Relaxed structures: bilayer FeCl3

The layers stand free in vacuum.

One layer alone (6 Cl and 2 Fe atoms), relaxed in r2SCAN+rVV10:
8
Lattice="6.0549 0 0 -3.0275 5.2437 0 0 0 22.68" pbc="T T F"
Cl 2.161 0 12.876
Cl -1.081 1.871 12.876
Cl 1.948 3.372 12.876
Fe 3.027 1.748 14.245
Fe 0 3.496 14.244
Cl 3.891 0 15.614
Cl 1.082 1.874 15.614
Cl -1.945 3.37 15.614
